Relaxed surfaces of InTlCl6 (C2)

Miller indices refer to the conventional cell with roughly a = 6.5 Å, b = 11.2 Å, c = 6.3 Å, beta = 109.8°. A slab's termination, or an adsorbate's site, needn't be the most stable one. Unless it was free, the lattice is the bulk crystal's, which may come from another functional.

A (001) slab (24 Cl, 4 In and 4 Tl atoms), relaxed in r2SCAN+rVV10 with the first 10 atoms held:
32
Lattice="6.4913 0 0 -3.2377 5.6263 0 0 0 35.0992" pbc="T T F"
Tl 3.806 2.85 14.592
In 0.567 4.722 14.592
Cl 2.824 0.92 16.048
Cl -0.522 2.954 16.037
Cl 2.626 4.641 16.068
Cl 0.599 1.137 19.031
Cl 3.923 2.821 19.051
Cl 0.491 4.707 19.062
Tl 2.741 1.008 20.507
In -0.498 2.881 20.507
Cl 2.807 0.865 7.197
Cl -0.653 2.764 7.199
Cl 2.732 4.823 7.189
In 4.87 0.939 8.661
Tl -1.618 4.691 8.662
Cl 0.438 0.859 10.137
Cl 3.894 2.762 10.12
Cl 0.542 4.798 10.109
Cl 4.794 0.922 13.147
Cl 1.665 2.979 13.116
Cl -1.503 4.663 13.136
Cl 4.904 1.113 21.953
Cl 1.561 2.799 21.984
Cl -1.478 4.705 21.964
Cl 2.86 0.975 24.979
Cl -0.576 2.865 24.99
Cl 2.786 4.92 24.962
In 4.927 1.039 26.438
Tl -1.561 4.791 26.437
Cl 0.494 0.954 27.91
Cl 3.963 2.863 27.902
Cl 0.591 4.916 27.9
